Relaxed crystal structures

Ti3AlB4 (Pmmm), relaxed in r2SCAN+rVV10:
{"group": "Pmmm", "cell": {"a": 3.027, "b": 3.283, "c": 8.217}, "sites": [["Ti", "1a", 0, 0, 0], ["Ti", "2s", 0.5, 0, 0.3049], ["Al", "1g", 0, 0.5, 0.5], ["B", "2r", 0, 0.5, 0.2154], ["B", "2t", 0.5, 0.5, 0.1079]]}

Ti3AlB4 (P-6m2), relaxed in r2SCAN+rVV10:
{"group": "P-6m2", "cell": {"a": 3.015, "c": 10.821}, "sites": [["Ti", "1a", 0, 0, 0], ["Ti", "2g", 0, 0, 0.2925], ["B", "2h", "1/3", "2/3", 0.1497], ["B", "2i", "2/3", "1/3", 0.1505], ["Al", "1d", "1/3", "2/3", 0.5]]}

TiAuAl2 (P4/mmm), relaxed in r2SCAN+rVV10:
{"group": "P4/mmm", "cell": {"a": 4.04, "c": 3.822}, "sites": [["Ti", "1a", 0, 0, 0], ["Au", "1c", 0.5, 0.5, 0], ["Al", "2e", 0, 0.5, 0.5]]}

TiAl3 (Pm-3m), relaxed in r2SCAN+rVV10:
{"group": "Pm-3m", "cell": {"a": 3.95}, "sites": [["Ti", "1a", 0, 0, 0], ["Al", "3c", 0, 0.5, 0.5]]}

Ti3AlB4 (P-6m2), relaxed in PBEsol:
{"group": "P-6m2", "cell": {"a": 3.011, "c": 10.748}, "sites": [["Ti", "1a", 0, 0, 0], ["Ti", "2g", 0, 0, 0.2916], ["B", "2h", "1/3", "2/3", 0.1494], ["B", "2i", "2/3", "1/3", 0.1501], ["Al", "1d", "1/3", "2/3", 0.5]]}
